Relaxed structures from a DFT study of an extra Cl atom in amorphous WSi2

They can include metastable forms, forms that only their symmetry keeps from distorting, and reference structures, such as a clean host or a free molecule. Many lattices were held, and may come from another functional. Learned potentials proposed many of the starting structures, and made any amorphous part.

A cell of the glass after its guest was taken out (72 Si and 36 W atoms), relaxed in r2SCAN:
108
Lattice="11.6974 -0.0745 -0.1425 -0.0746 11.8536 -0.1595 -0.1432 -0.1586 11.5846" pbc="T T T"
Si 1.56 11.427 -0.058
W 10.638 3.059 -0.021
W 3.929 10.614 0.013
W 4.392 4.198 0.093
W 1.513 5.307 0.198
Si 6.404 5.634 0.241
Si 6.641 3.021 0.329
W 11.571 7.899 0.272
Si 10.505 10.222 0.486
W 5.563 7.952 0.653
Si 9.171 1.087 0.83
W 2.979 1.555 1.059
W 8.616 6.6 1.12
Si 10.864 5.344 1.284
W 2.601 8.127 1.296
Si 7.657 9.024 1.282
Si 1.073 3.011 1.387
Si 8.644 3.934 1.646
Si 5.11 0.467 1.736
W 0.013 0.553 1.675
Si 3.923 6.058 1.815
Si 4.89 2.838 2.162
Si 9.977 8.431 2.213
Si 4.593 9.418 2.334
Si 0.614 9.789 2.325
W 7.236 1.774 2.441
Si 10.485 2.498 2.447
W 8.742 10.955 2.37
W 2.727 11.145 2.422
Si 1.259 6.31 2.482
W 2.787 4.039 2.797
Si 6.442 7.185 2.828
Si 6.45 11.147 3.332
Si 1.671 1.47 3.37
Si 8.393 5.981 3.638
Si 10.884 -0.12 3.765
W 10.858 6.239 3.753
Si 2.852 8.165 3.792
Si 6.607 3.541 4.044
W 9.158 3.616 4.213
Si 8.233 9.395 4.247
Si 0.736 4.417 4.27
Si 8.545 0.943 4.445
Si 5.482 5.588 4.391
W 10.726 9.338 4.391
Si 1.618 10.31 4.609
Si 3.042 5.737 4.683
Si 3.435 0.548 4.806
Si 4.064 3.035 4.823
W 4.471 10.026 4.762
W 5.881 1.266 4.915
Si 10.943 2.116 5.217
W 6.889 7.636 5.246
Si 0.876 7.767 5.198
Si 9.395 7.513 5.505
Si 4.475 7.571 5.592
W 1.71 2.495 5.724
Si 7.461 5.176 5.991
Si 10.231 5.179 5.995
Si 9.332 10.859 6.008
Si 7.796 2.769 6.055
Si 6.672 9.986 6.144
W 0.048 -0.078 6.242
W 1.201 5.609 6.492
Si 5.051 11.663 6.714
Si 11.147 9.242 6.834
W 2.508 11.381 6.815
Si 5.423 2.475 7.01
Si 3.208 4.166 6.978
W 7.664 0.566 7.057
Si 3.582 9.205 7.14
Si 10.107 1.361 7.426
Si 0.062 3.658 7.462
Si 3.436 6.699 7.586
W 8.562 6.493 7.747
Si 3.332 1.775 7.776
Si 6.415 8.084 7.802
Si 11.078 6.611 7.937
Si 0.935 1.469 7.972
W 1.4 8.226 8.121
W 7.126 3.657 8.269
Si 9.557 4.183 8.252
W 10.026 10.876 8.428
Si 0.833 10.786 8.544
Si 8.637 8.853 8.648
W 6.701 10.627 8.619
Si 4.57 3.965 9.015
Si 4.185 10.949 8.975
Si 6.491 1.367 9.255
W 4.397 8.458 9.344
W 5.5 6.112 9.513
W 8.943 1.099 9.691
Si 11.337 9.023 9.684
W 2.409 0.69 9.797
Si 0.24 3.831 9.809
Si 0.838 6.654 9.946
Si 7.829 5.71 10.027
Si 11.499 0.892 10.335
W 10.272 5.484 10.321
Si 8.378 3.461 10.497
Si 8.578 10.535 10.523
Si 2.059 8.906 10.564
Si 2.312 2.978 10.657
Si 9.194 7.837 10.736
Si 4.601 1.46 10.852
Si 3.381 6.506 10.949
Si 6.075 9.687 10.865
W 6.793 0.218 11.486

A cell of the glass after its guest was taken out (72 Si and 36 W atoms), relaxed in r2SCAN:
108
Lattice="11.6974 -0.0745 -0.1425 -0.0746 11.8536 -0.1595 -0.1432 -0.1586 11.5846" pbc="T T T"
W 6.951 0.345 -0.061
W 10.658 3.049 -0.058
W 4.406 4.197 0.048
W 4.002 10.656 -0.008
W 1.547 5.305 0.147
Si 6.409 5.613 0.203
Si 6.658 3.004 0.332
W 11.426 7.801 0.472
Si 10.443 10.192 0.57
W 5.521 7.918 0.682
Si 9.199 1.068 0.84
W 2.992 1.54 1.029
Si 10.836 5.303 1.242
W 8.55 6.565 1.155
W 2.573 8.164 1.203
Si 7.641 9.051 1.232
Si 1.103 3.009 1.332
W 0.034 0.529 1.661
Si 8.693 3.903 1.656
Si 3.774 6.063 1.671
Si 5.122 0.489 1.781
Si 4.893 2.865 2.163
Si 9.835 8.438 2.286
Si 4.557 9.427 2.301
Si 0.588 9.788 2.314
Si 10.609 2.478 2.404
Si 1.249 6.295 2.443
W 8.737 10.954 2.402
W 2.699 11.157 2.371
W 7.265 1.801 2.455
W 2.78 4.057 2.784
Si 6.546 7.343 2.814
Si 1.682 1.489 3.335
Si 6.464 11.126 3.351
W 10.819 6.253 3.631
Si 10.821 11.701 3.606
Si 8.324 5.895 3.693
Si 2.802 8.205 3.699
Si 6.757 3.635 4.032
W 9.339 3.545 4.149
Si 0.577 4.319 4.217
Si 8.217 9.398 4.297
W 10.701 9.312 4.433
Si 8.577 0.981 4.465
Si 2.965 5.802 4.623
Si 1.602 10.297 4.582
W 4.461 10.041 4.72
Si 3.451 0.552 4.753
W 5.903 1.287 4.847
Si 4.106 3.045 4.804
Si 5.418 5.42 4.77
Si 0.844 7.707 5.099
Si 11.027 2.073 5.221
W 6.835 7.57 5.236
Si 9.353 7.435 5.473
Si 4.396 7.612 5.478
W 1.772 2.499 5.699
Si 7.863 2.916 6.049
Si 10.212 5.171 5.962
Si 9.355 10.869 6.024
Si 6.664 9.972 6.103
W -0.004 11.764 6.087
W 1.186 5.598 6.437
Si 5.086 11.684 6.671
W 2.541 11.367 6.774
Si 6.352 5.548 6.919
Si 11.048 9.131 6.902
W 7.696 0.611 7.027
Si 5.493 2.423 6.986
Si 3.172 4.191 7.009
Si 3.601 9.19 7.114
Si 10.131 1.348 7.438
Si 0.082 3.641 7.446
Si 3.381 6.755 7.538
Si 3.38 1.75 7.738
W 8.572 6.469 7.726
Si 6.487 8.121 7.769
Si 0.988 1.467 7.957
Si 11.16 6.577 7.968
Si 9.566 4.182 8.238
W 1.402 8.28 8.17
W 7.155 3.58 8.299
Si 0.858 10.781 8.482
W 10.056 10.87 8.461
W 6.779 10.632 8.596
Si 8.712 8.809 8.672
Si 4.236 10.929 8.924
Si 4.563 3.876 9.021
Si 6.506 1.305 9.273
W 4.518 8.456 9.293
W 5.552 6.057 9.364
W 8.971 1.087 9.7
W 2.446 0.673 9.777
Si 0.254 3.875 9.771
Si 7.864 5.756 10.073
Si 0.786 6.902 10.118
Si -0.158 9.338 10.153
Si 11.537 0.891 10.337
W 10.282 5.492 10.312
Si 2.28 8.968 10.445
Si 8.406 3.479 10.498
Si 8.597 10.528 10.54
Si 2.317 2.959 10.628
Si 3.373 6.52 10.824
Si 9.173 7.86 10.81
Si 4.634 1.382 10.856
Si 6.11 9.655 10.852
Si 1.351 11.129 11.408

A cell of the glass with one added Cl atom (1 Cl, 72 Si and 36 W atoms), relaxed in r2SCAN:
109
Lattice="11.6505 0.2769 -0.0096 0.2803 11.5556 -0.0369 -0.0101 -0.035 11.7562" pbc="T T T"
Si 10.463 0.798 0.102
Si 7.976 1.111 0.109
Si 6.34 6.909 0.307
Si 2.455 9.557 0.274
Si 5.677 4.129 0.472
Si 5.164 10.934 0.609
W 11.62 3.076 0.698
Si 1.608 5.006 0.728
Si 11.42 9.644 0.748
Si 8.918 7.472 0.887
W 3.361 3.05 0.978
Si 9.073 3.073 0.967
W 4.056 6.002 1.047
Si 10.238 5.128 1.21
W 1.159 11.44 1.23
W 11.498 7.159 1.332
W 7.71 5.085 1.416
W 7.077 9.32 1.355
Si 9.351 10.385 1.544
Si 5.342 1.713 1.889
Si 2.211 7.474 1.873
Si 7.351 11.693 1.935
Si 3.235 0.547 2.004
Si 4.734 8.463 2.241
W 9.558 1.226 2.577
Si 1.517 2.253 2.591
Si 7.274 7.277 2.649
Si 2.377 9.772 2.809
Si 10.43 8.615 2.927
W 5.569 3.888 2.953
Si 10.98 3.484 3.118
Si 3.048 4.576 3.087
Si 8.02 3.318 3.278
Si 0.774 5.623 3.315
Si 4.929 6.23 3.348
Si 11.712 10.806 3.324
Si 6.167 10.175 3.628
W 3.797 2.206 3.944
W 8.714 10.07 3.974
W 6.583 1.161 4.139
Cl 9.543 5.979 4.074
W 0.983 8.023 4.07
W 1.972 0.355 4.274
W 7.151 5.679 4.483
Si 11.303 1.568 4.614
W 1.241 3.58 4.711
W 4.007 9.293 4.687
Si 2.954 6.979 4.995
Si 9.066 0.752 5.085
Si 7.843 8.06 5.211
Si 4.431 0.148 5.286
Si 10.343 8.513 5.366
Si 6.035 3.285 5.499
W 4.137 4.908 5.492
Si 5.441 7.236 5.47
Si 0.338 5.964 5.803
W 11.504 10.688 5.848
Si 7.342 10.978 5.824
Si 8.464 3.879 5.863
Si 10.801 3.938 6.141
Si 1.845 8.802 6.274
Si 3.053 2.747 6.391
W 9.43 6.28 6.432
Si 2.327 11.086 6.563
Si 5.56 9.341 6.667
W 0.621 1.739 6.9
W 7.595 1.762 6.989
Si 2.262 5.493 7.093
Si 9.408 11.102 7.206
W 3.809 7.669 7.373
Si 5.3 0.562 7.481
W 6.994 7.223 7.461
Si 4.991 5.488 7.791
Si 9.923 2.187 7.875
Si 11.351 9.169 7.938
Si 9.093 8.277 8.111
W 7.318 10.267 8.191
Si 11.552 11.626 8.189
Si 10.939 6.484 8.367
Si 6.513 3.446 8.454
W 8.97 4.434 8.467
Si 3.957 2.17 8.64
Si 0.135 3.35 8.736
Si 1.601 7.712 8.67
Si 2.312 0.069 8.896
Si 5.483 8.741 9.061
Si 6.77 1.136 9.428
Si 2.153 5.217 9.453
Si 6.803 5.679 9.507
Si 3.137 9.352 9.53
W 9.145 0.525 9.671
W 4.913 11.434 9.893
W 4.608 4.217 9.976
Si 4.04 6.666 9.971
Si 9.566 9.66 10.039
W 0.454 1.167 10.095
W 0.523 9.832 10.143
W 7.662 8.03 10.302
Si 10.03 3.013 10.373
W 11.435 5.366 10.509
Si 1.909 3.121 10.692
Si 11.039 7.831 10.746
W 7.478 3.231 10.763
Si 8.824 5.65 10.818
Si 7.141 10.461 10.807
Si 5.102 1.971 11.096
W 1.873 7.212 11.127
Si 2.648 0.851 11.358
W 4.691 8.622 11.416

A cell of the glass after its guest was taken out (72 Si and 36 W atoms), relaxed in r2SCAN:
108
Lattice="11.6505 0.2769 -0.0096 0.2803 11.5556 -0.0369 -0.0101 -0.035 11.7562" pbc="T T T"
Si 10.465 0.856 0.12
Si 7.994 1.164 0.148
Si 6.353 6.935 0.321
Si 2.435 9.547 0.268
Si 5.679 4.128 0.471
Si 5.159 10.927 0.598
W 11.647 3.152 0.721
Si 1.607 5.001 0.686
Si 8.907 7.438 0.824
Si 11.422 9.603 0.76
W 3.344 3.059 0.963
Si 9.118 3.173 0.954
W 4.062 6.008 1.042
W 1.145 11.451 1.226
W 11.454 7.084 1.358
W 7.072 9.308 1.36
W 7.703 5.12 1.499
Si 9.351 10.373 1.534
Si 5.339 1.71 1.87
Si 10.15 5.139 1.908
Si 2.178 7.448 1.87
Si 7.362 11.684 1.93
Si 3.227 0.56 1.996
Si 4.719 8.467 2.244
W 9.55 1.244 2.587
Si 1.503 2.278 2.613
Si 7.419 7.299 2.737
Si 2.366 9.745 2.797
W 5.562 3.876 2.944
Si 10.418 8.587 2.914
Si 3.067 4.596 3.07
Si 10.955 3.458 3.247
Si 8.018 3.338 3.312
Si 0.773 5.606 3.343
Si 4.967 6.231 3.321
Si 11.692 10.799 3.314
Si 6.153 10.17 3.635
W 3.814 2.211 3.936
W 8.696 10.044 3.957
W 6.587 1.162 4.128
W 0.967 8.013 4.077
W 1.963 0.334 4.237
W 7.088 5.657 4.53
Si 11.298 1.488 4.639
W 3.98 9.318 4.717
W 1.344 3.593 4.752
Si 2.963 6.986 4.983
Si 9.057 0.711 5.089
Si 7.972 7.919 5.101
Si 4.432 0.172 5.277
Si 10.334 8.422 5.344
Si 5.43 7.266 5.446
Si 6.075 3.319 5.483
W 4.145 4.918 5.478
Si 0.204 5.931 5.746
Si 8.491 3.933 5.777
Si 7.337 10.959 5.802
Si 10.805 3.881 5.931
W 11.489 10.626 5.856
Si 1.826 8.76 6.286
Si 3.11 2.735 6.389
W 9.316 6.262 6.453
Si 2.324 11.054 6.532
Si 5.545 9.327 6.675
W 0.631 1.729 6.889
W 7.617 1.773 6.976
Si 2.202 5.391 6.991
Si 9.41 11.086 7.223
W 3.803 7.67 7.382
Si 5.313 0.58 7.469
W 6.989 7.229 7.457
Si 5.008 5.495 7.777
Si 9.935 2.194 7.869
Si 11.352 9.149 7.966
Si 9.074 8.299 8.096
W 7.298 10.288 8.161
Si 11.555 11.615 8.2
Si 10.985 6.498 8.267
W 8.959 4.455 8.43
Si 6.54 3.465 8.453
Si 3.975 2.181 8.634
Si 0.136 3.336 8.696
Si 1.627 7.759 8.71
Si 2.324 0.166 8.851
Si 5.467 8.76 9.064
Si 6.785 1.157 9.417
Si 2.164 5.212 9.385
Si 6.831 5.692 9.524
Si 3.131 9.434 9.531
W 9.146 0.525 9.693
Si 4.02 6.678 9.94
W 4.917 11.444 9.885
W 4.62 4.231 9.969
Si 9.569 9.653 10.038
W 0.442 1.179 10.102
W 0.515 9.817 10.168
W 7.642 8.048 10.279
Si 10.048 3.088 10.399
W 11.455 5.368 10.393
Si 1.902 3.145 10.663
W 7.483 3.254 10.776
Si 8.864 5.615 10.85
Si 11.009 7.788 10.764
Si 7.172 10.484 10.806
Si 5.111 1.982 11.09
W 1.858 7.185 11.14
Si 2.642 0.867 11.348
W 4.674 8.621 11.417
